Relaxed surfaces of K3TiMn2As3S (Cm)

Miller indices refer to the conventional cell with roughly a = 8.9 Å, b = 8.9 Å, c = 8.3 Å, beta = 122.3°. A slab's termination, or an adsorbate's site, needn't be the most stable one. Unless it was free, the lattice is the bulk crystal's, which may come from another functional.

A (001) slab (6 As, 6 K, 4 Mn, 2 S and 2 Ti atoms), relaxed in r2SCAN+rVV10 with the first 7 atoms held:
20
Lattice="6.2195 0 0 -0.0077 6.2194 0 0 0 27.9141" pbc="T T F"
S 1.197 5.016 11.399
As 4.06 2.157 11.729
K 0.889 1.661 12.908
K 4.552 5.328 12.908
K 3.573 2.643 15.006
As 0.582 2.293 16.168
As 3.92 5.635 16.168
K 0.87 5.343 7.57
As 1.219 2.098 8.983
As 4.115 4.998 8.984
Mn 2.766 0.505 10.197
Mn 5.711 3.452 10.196
Ti 2.641 3.574 10.283
Mn 2.168 0.719 17.404
Mn 5.495 4.051 17.404
Ti 5.349 0.87 17.501
S 3.908 2.309 18.682
As 0.552 5.66 18.97
K 0.9 2.552 20.038
K 3.661 5.316 20.038
